Relaxed structures: Fm-3m LiCl(100) on R-3m KPrO2(10-14)

2 cells of LiCl(100) on 1 of KPrO2(10-14), with [011] along [1-210]; the film is strained by +4.3% and +1.5% in the plane and −1.7% along its normal. The learned potential PET-MAD placed the film on the substrate, for up to three pairs of terminations. DFT then relaxed up to 6 Å on each side of the interface, with the rest of the substrate held and the rest of the film rigid, and the same atoms of each slab alone.

The interface (16 Cl, 7 K, 16 Li, 14 O and 7 Pr atoms), relaxed in r2SCAN+rVV10:
60
Lattice="3.6471 0 0 0 7.5 0 0 0 50.4" pbc="T T F"
K 0.005 4.317 6.968
Pr 3.644 0.465 7.146
O 1.821 6.493 7.079
O 1.822 2.133 7.334
O 0.001 0.746 9.496
Pr 1.82 2.377 9.703
K 1.826 6.088 9.759
O 0 3.954 9.945
O 1.823 2.56 12.198
K 0 0.406 12.387
Pr 0 4.156 12.387
O 1.823 5.753 12.576
O 0 4.333 14.812
K 1.823 2.18 15.001
Pr 1.823 5.93 15.001
O 0 0.026 15.19
O 1.823 6.107 17.425
Pr 0 0.203 17.614
K 0 3.953 17.614
O 1.823 1.8 17.803
O 0.001 0.381 20.04
Pr 1.824 1.978 20.246
K 1.825 5.737 20.271
O 0.001 3.608 20.481
O 1.825 2.127 22.603
Pr 0.001 3.72 22.866
K 0.001 7.488 22.852
O 1.825 5.251 23.191
Li 1.825 5.582 25.081
Cl 0.004 3.388 25.766
Cl 0.004 7.272 25.779
Li 1.827 1.639 26.001
Cl 1.828 1.609 28.342
Cl 1.828 5.35 28.307
Li 0.004 7.139 28.331
Li 0.004 3.577 28.351
Li 1.828 1.605 30.822
Cl 0.005 3.48 30.822
Li 1.828 5.355 30.822
Cl 0.005 7.23 30.822
Cl 1.828 1.605 33.32
Li 0.005 3.48 33.32
Cl 1.828 5.355 33.32
Li 0.005 7.23 33.32
Li 1.828 1.605 35.819
Cl 0.005 3.48 35.819
Li 1.828 5.355 35.819
Cl 0.005 7.23 35.819
Cl 1.828 1.605 38.317
Li 0.005 3.48 38.317
Cl 1.828 5.355 38.317
Li 0.005 7.23 38.317
Cl 0.004 3.476 40.788
Cl 0.004 7.226 40.788
Li 1.84 1.613 40.851
Li 1.84 5.363 40.851
Li 0.008 3.484 43.18
Li 0.008 7.234 43.18
Cl 1.831 1.601 43.355
Cl 1.831 5.351 43.355

The strained slab of Fm-3m LiCl(100) alone (16 Cl and 16 Li atoms), relaxed in r2SCAN+rVV10:
32
Lattice="3.6471 0 0 0 7.5 0 0 0 30.72" pbc="T T F"
Cl 0.01 3.504 6.574
Cl 0.01 7.254 6.574
Li 1.832 1.633 6.749
Li 1.832 5.383 6.749
Cl 1.834 1.631 9.142
Li 0.009 3.508 9.08
Cl 1.834 5.381 9.142
Li 0.009 7.258 9.08
Li 1.833 1.633 11.612
Cl 0.01 3.508 11.612
Li 1.833 5.383 11.612
Cl 0.01 7.258 11.612
Cl 1.833 1.633 14.11
Li 0.01 3.508 14.11
Cl 1.833 5.383 14.11
Li 0.01 7.258 14.11
Li 1.833 1.633 16.609
Cl 0.01 3.508 16.609
Li 1.833 5.383 16.609
Cl 0.01 7.258 16.609
Cl 1.833 1.633 19.107
Li 0.01 3.508 19.107
Cl 1.833 5.383 19.107
Li 0.01 7.258 19.107
Li 1.845 1.641 21.641
Cl 0.009 3.505 21.578
Li 1.845 5.391 21.641
Cl 0.009 7.255 21.578
Li 0.013 3.512 23.971
Li 0.013 7.262 23.971
Cl 1.835 1.629 24.145
Cl 1.835 5.379 24.145
